Relaxed point defects in Ca16BiSbSi3Te7 (P1)

Each is one defect in a periodic cell, named by the atoms that it adds and removes. Nearby atoms may have rearranged, and its site needn't be the most stable one. Unless it was free, the lattice is the bulk crystal's, which may come from another functional.

One Te vacancy (Bi3Ca48Sb3Si9Te20), relaxed in r2SCAN:
83
Lattice="9.3412 9.3436 0.0006 -9.3202 -18.696 9.5254 18.66 0.0102 -9.5221" pbc="T T T"
Te 24.267 7.022 -8.373
Ca 21.5 5.206 -7.599
Ca 17.915 -1.827 -6.65
Ca 19.286 1.829 -6.725
Te 20.903 -1.079 -6.028
Te 16.309 1.033 -6.036
Ca 14.242 -1.698 -5.292
Ca 22.714 1.805 -5.261
Ca 13.386 1.887 -5.248
Si 13.95 -4.635 -4.799
Ca 16.855 -5.228 -4.44
Ca 11.057 -4.14 -4.389
Ca 16.861 4.109 -4.439
Te 8.289 -2.327 -3.575
Te 10.33 2.347 -3.59
Te 19.654 2.299 -3.568
Te 17.611 -2.337 -3.519
Ca 11.105 -0.639 -3.021
Ca 11.115 -9.989 -2.903
Ca 7.462 0.63 -2.919
Ca 16.781 0.608 -2.935
Si 13.957 -9.364 -2.455
Si 13.922 -0.009 -2.537
Ca 14.561 -2.914 -2.124
Ca 14.548 6.431 -2.081
Ca 13.353 -6.466 -1.988
Ca 13.35 2.892 -1.995
Te 6.995 -5.752 -1.266
Te 16.328 -5.741 -1.255
Te 11.6 -3.583 -1.257
Te 6.991 3.615 -1.26
Te 11.593 5.78 -1.254
Te 11.588 -12.919 -1.243
Ca 9.997 -15.66 -0.385
Ca 10.003 -6.311 -0.383
Ca 8.617 -3.072 -0.387
Ca 9.999 3.032 -0.384
Ca 8.62 6.272 -0.372
Ca 8.6 -12.411 -0.328
Bi 9.236 -0.01 -0.072
Bi 9.264 -9.356 0.005
Bi 18.569 -9.359 -0.043
Ca 6.189 -8.67 0.334
Ca 15.511 -8.661 0.325
Ca 2.956 -0.623 0.326
Ca 12.299 -0.607 0.271
Ca 6.172 0.672 0.305
Ca 12.304 -9.968 0.355
Te 5.639 -11.677 1.078
Sb 3.539 -7.015 1.131
Te 5.651 -2.338 1.118
Sb 3.53 2.309 1.13
Sb 12.867 -7.027 1.168
Ca 6.303 -14.626 1.944
Ca 6.302 -5.299 1.936
Ca 2.837 -4.106 1.931
Ca 12.187 -4.085 1.913
Ca 6.297 4.035 1.937
Si -0.107 -4.665 2.332
Si 9.242 -4.643 2.322
Si 9.253 -13.998 2.356
Ca 0.639 -7.508 2.797
Ca 9.991 -7.45 2.803
Ca 8.659 -1.807 2.826
Ca 8.929 -11.113 2.908
Te 2.281 -10.415 3.476
Te -2.341 -8.327 3.49
Te 7.032 -8.329 3.486
Ca 5.25 -11.102 4.265
Ca 4.074 -7.549 4.255
Ca 5.186 -1.77 4.307
Si 4.653 -13.962 4.75
Si 4.641 -4.657 4.744
Ca -1.801 -14.585 5.084
Ca 1.745 -13.414 5.111
Ca 1.74 -4.093 5.127
Te 1.001 -7.02 5.945
Te -1.061 -11.678 5.96
Ca 1.8 -9.972 6.59
Ca -1.868 -8.726 6.613
Si 4.649 -9.367 7.045
Ca -5.306 -15.813 7.515
Ca -4.111 -12.277 7.465
